Relaxed structures: Cmcm DyCl3(001) on F-43m GaAs(100)

3 cells of DyCl3(001) on 4 of GaAs(100), with [3-10] along [01-1]; the film is strained by −0.3% and −4.2% in the plane and +1.1% along its normal. The learned potential PET-MAD placed the film on the substrate, for up to three pairs of terminations. DFT then relaxed up to 6 Å on each side of the interface, with the rest of the substrate held and the rest of the film rigid, and the same atoms of each slab alone.

The interface (32 As, 45 Cl, 15 Dy and 32 Ga atoms), relaxed in r2SCAN+rVV10:
124
Lattice="0 7.9899 0 -7.9899 0 0 0 0 57.6" pbc="T T F"
Ga 0.001 -0.001 6.956
Ga -3.994 3.994 6.956
As -3.998 1.708 7.051
As -0.006 2.286 7.051
As -0.003 5.703 7.051
As -4.001 6.281 7.051
Ga -5.996 1.995 8.559
Ga -2.002 1.996 8.558
Ga -5.997 5.991 8.558
Ga -2.001 5.99 8.559
As -5.991 3.991 10.005
As -2 3.992 10.006
As -5.995 7.987 10.006
As -1.996 7.986 10.005
Ga -3.995 0 11.414
Ga 0 0 11.414
Ga -3.995 3.995 11.414
Ga 0 3.995 11.414
As -3.995 1.998 12.826
As 0 1.998 12.826
As -3.995 5.992 12.826
As 0 5.992 12.826
Ga -5.992 1.998 14.238
Ga -1.998 1.998 14.238
Ga -5.992 5.992 14.238
Ga -1.998 5.992 14.238
As -5.992 0 15.651
As -1.998 0 15.651
As -5.992 3.995 15.651
As -1.998 3.995 15.651
Ga -3.995 0 17.063
Ga 0 0 17.063
Ga -3.995 3.995 17.063
Ga 0 3.995 17.063
As -3.995 1.998 18.476
As 0 1.998 18.476
As -3.995 5.992 18.476
As 0 5.992 18.476
Ga -5.992 1.998 19.888
Ga -1.998 1.998 19.888
Ga -5.992 5.992 19.888
Ga -1.998 5.992 19.888
As -5.992 0 21.3
As -1.998 0 21.3
As -5.992 3.995 21.3
As -1.998 3.995 21.3
Ga -3.992 0.002 22.71
Ga -3.994 3.998 22.724
Ga -0.002 3.995 22.712
Ga -0.001 7.988 22.72
As -3.993 1.991 24.128
As 0 2.002 24.125
As -3.984 6.005 24.129
As -0.013 5.986 24.128
Ga -5.994 6.009 25.541
Ga -5.992 2.004 25.564
Ga -1.995 1.982 25.565
Ga -1.999 5.992 25.591
As -6.321 0.001 27.069
As -1.702 0.002 27.106
As -5.662 4.028 27.054
As -2.285 3.964 27.091
Ga -7.965 3.994 27.232
Ga -4.015 0.014 27.283
Cl -7.072 2.945 30.245
Cl -4.258 0.409 30.294
Cl -1.626 5.694 30.296
Cl -3.724 3.663 31.735
Cl -6.32 6.296 31.698
Cl -1.069 0.933 31.793
Dy -6.372 0.968 31.918
Dy -1.056 3.628 31.926
Dy -3.636 6.345 31.933
Cl -4.173 0.533 33.487
Cl -6.83 3.174 33.462
Cl -1.472 5.826 33.499
Cl -4.525 5.475 34.545
Cl -7.196 0.134 34.552
Cl -1.876 2.797 34.557
Cl -5.003 2.335 36.137
Dy -7.645 2.352 36.136
Cl -7.666 4.998 36.137
Dy -2.318 5.015 36.136
Dy -4.982 7.678 36.136
Cl -2.339 7.661 36.137
Cl -7.191 0.151 37.706
Cl -1.864 2.815 37.706
Cl -4.527 5.478 37.706
Cl -4.179 0.5 38.847
Cl -6.842 3.163 38.847
Cl -1.516 5.827 38.847
Dy -6.385 0.962 40.418
Cl -1.04 0.98 40.417
Cl -3.703 3.643 40.417
Dy -1.058 3.626 40.418
Cl -6.366 6.306 40.417
Dy -3.722 6.289 40.418
Cl -4.177 0.5 41.987
Cl -6.84 3.163 41.987
Cl -1.514 5.827 41.987
Cl -7.19 0.151 43.127
Cl -1.863 2.814 43.127
Cl -4.527 5.477 43.127
Cl -5.003 2.335 44.698
Dy -7.645 2.352 44.697
Cl -7.666 4.998 44.698
Dy -2.318 5.015 44.697
Dy -4.982 7.678 44.697
Cl -2.339 7.661 44.698
Cl -7.185 0.146 46.283
Cl -1.859 2.81 46.283
Cl -4.522 5.473 46.283
Cl -4.154 0.521 47.4
Cl -6.817 3.184 47.4
Cl -1.491 5.848 47.4
Dy -6.343 0.995 48.964
Dy -1.017 3.658 48.964
Dy -3.68 6.322 48.964
Cl -1.042 0.97 49.103
Cl -3.705 3.633 49.103
Cl -6.368 6.297 49.103
Cl -4.353 0.318 50.652
Cl -7.017 2.982 50.652
Cl -1.69 5.645 50.652

The strained slab of Cmcm DyCl3(001) alone (45 Cl and 15 Dy atoms), relaxed in r2SCAN+rVV10:
60
Lattice="0 7.9899 0 -7.9899 0 0 0 0 33.6" pbc="T T F"
Cl -4.374 0.295 6.605
Cl -7.036 2.959 6.606
Cl -1.711 5.622 6.605
Cl -1.061 0.945 8.145
Cl -3.724 3.608 8.146
Cl -6.388 6.271 8.146
Dy -6.36 0.972 8.285
Dy -1.034 3.636 8.285
Dy -3.698 6.298 8.285
Cl -4.169 0.501 9.847
Cl -6.832 3.164 9.847
Cl -1.506 5.827 9.846
Cl -7.205 0.132 10.94
Cl -1.878 2.795 10.94
Cl -4.542 5.458 10.94
Dy -7.66 2.34 12.521
Cl -5.017 2.323 12.522
Cl -7.681 4.986 12.522
Dy -2.333 5.003 12.521
Cl -2.354 7.649 12.522
Dy -4.996 7.666 12.521
Cl -7.205 0.139 14.09
Cl -1.879 2.803 14.09
Cl -4.542 5.466 14.09
Cl -4.194 0.488 15.232
Cl -6.857 3.151 15.232
Cl -1.53 5.815 15.232
Dy -6.4 0.95 16.803
Cl -1.055 0.968 16.802
Cl -3.718 3.631 16.802
Dy -1.073 3.614 16.803
Cl -6.381 6.294 16.802
Dy -3.736 6.277 16.803
Cl -4.192 0.488 18.372
Cl -6.855 3.151 18.372
Cl -1.528 5.815 18.372
Cl -7.205 0.139 19.512
Cl -1.878 2.802 19.512
Cl -4.541 5.465 19.512
Dy -7.66 2.34 21.081
Cl -5.017 2.323 21.083
Cl -7.681 4.986 21.083
Dy -2.333 5.003 21.081
Cl -2.354 7.649 21.083
Dy -4.996 7.666 21.081
Cl -7.2 0.134 22.668
Cl -1.873 2.798 22.668
Cl -4.537 5.461 22.668
Cl -4.169 0.509 23.785
Cl -6.832 3.172 23.785
Cl -1.506 5.836 23.785
Dy -6.358 0.983 25.349
Dy -1.031 3.646 25.349
Dy -3.695 6.31 25.349
Cl -1.056 0.958 25.487
Cl -3.72 3.621 25.487
Cl -6.383 6.285 25.487
Cl -4.368 0.306 27.037
Cl -7.031 2.97 27.037
Cl -1.705 5.633 27.037

The interface (32 As, 45 Cl, 15 Dy and 32 Ga atoms), relaxed in r2SCAN+rVV10:
124
Lattice="0 7.9899 0 -7.9899 0 0 0 0 60.48" pbc="T T F"
As -3.993 1.977 7.761
As -7.988 5.972 7.761
Ga -5.493 1.994 9.546
Ga -1.498 5.989 9.546
Ga -2.501 1.994 9.553
Ga -6.496 5.989 9.553
As -5.992 3.991 10.874
As -1.999 3.994 10.872
As -5.993 7.989 10.872
As -1.997 7.986 10.874
Ga 0 0.022 12.306
Ga -3.995 4.017 12.306
Ga -0.001 3.974 12.305
Ga -3.996 7.969 12.305
As -3.995 1.998 13.72
As 0 1.998 13.72
As -3.995 5.992 13.72
As 0 5.992 13.72
Ga -5.992 1.998 15.133
Ga -1.998 1.998 15.133
Ga -5.992 5.992 15.133
Ga -1.998 5.992 15.133
As -5.992 0 16.545
As -1.998 0 16.545
As -5.992 3.995 16.545
As -1.998 3.995 16.545
Ga -3.995 0 17.958
Ga 0 0 17.958
Ga -3.995 3.995 17.958
Ga 0 3.995 17.958
As -3.995 1.998 19.37
As 0 1.998 19.37
As -3.995 5.992 19.37
As 0 5.992 19.37
Ga -5.992 1.998 20.782
Ga -1.998 1.998 20.782
Ga -5.992 5.992 20.782
Ga -1.998 5.992 20.782
As -5.992 0 22.195
As -1.998 0 22.195
As -5.992 3.995 22.195
As -1.998 3.995 22.195
Ga -3.995 0 23.607
Ga 0 0 23.607
Ga -3.995 3.995 23.607
Ga 0 3.995 23.607
As -3.957 2.007 25.025
As -0.037 2.013 25.037
As -7.97 5.983 25.026
As -3.994 5.972 25.033
Ga -5.981 2.041 26.369
Ga -1.977 5.94 26.434
Ga -2.016 2.02 26.538
Ga -5.993 5.964 26.472
As -5.874 0.056 27.763
As -5.952 3.951 27.914
As -1.888 7.92 27.866
As -1.948 4.031 28.016
Ga -7.808 0.294 29.187
Ga -3.905 7.621 29.176
Ga -7.888 3.36 29.31
Ga -4.002 4.503 29.332
As -4.877 6.183 30.739
As -0.298 1.716 30.952
Cl -4.368 1.639 32.033
Cl -1.601 6.836 32.201
Cl -7.092 4.454 32.286
Dy -6.453 2.21 33.715
Cl -6.435 7.54 33.685
Dy -3.767 7.512 33.698
Cl -3.717 4.839 33.813
Cl -1.136 2.28 33.915
Dy -1.061 4.942 34.024
Cl -4.241 1.723 35.277
Cl -6.825 4.391 35.44
Cl -1.588 7.157 35.414
Cl -7.217 1.39 36.516
Cl -4.575 6.737 36.509
Cl -1.926 4.072 36.552
Dy -5.025 0.949 38.088
Cl -2.383 0.932 38.089
Dy -7.689 3.612 38.088
Cl -5.046 3.596 38.089
Cl -7.709 6.259 38.089
Dy -2.362 6.276 38.088
Cl -7.234 1.412 39.657
Cl -1.908 4.076 39.657
Cl -4.571 6.739 39.657
Cl -4.223 1.761 40.799
Cl -6.886 4.424 40.799
Cl -1.559 7.088 40.799
Dy -6.428 2.223 42.37
Cl -1.083 2.24 42.369
Cl -3.747 4.904 42.369
Dy -1.102 4.886 42.37
Dy -3.765 7.55 42.37
Cl -6.41 7.567 42.369
Cl -4.22 1.761 43.938
Cl -6.884 4.424 43.938
Cl -1.557 7.087 43.938
Cl -7.233 1.411 45.079
Cl -1.907 4.075 45.079
Cl -4.57 6.738 45.079
Dy -5.025 0.949 46.648
Cl -2.383 0.932 46.649
Dy -7.689 3.612 46.648
Cl -5.046 3.596 46.649
Cl -7.709 6.259 46.649
Dy -2.362 6.276 46.648
Cl -7.229 1.407 48.234
Cl -1.902 4.071 48.234
Cl -4.565 6.734 48.234
Cl -4.198 1.782 49.352
Cl -6.861 4.445 49.352
Cl -1.534 7.108 49.352
Dy -6.387 2.256 50.916
Dy -1.06 4.919 50.916
Dy -3.724 7.582 50.916
Cl -1.085 2.231 51.054
Cl -3.748 4.894 51.054
Cl -6.412 7.558 51.054
Cl -4.397 1.579 52.603
Cl -7.06 4.242 52.603
Cl -1.734 6.906 52.603
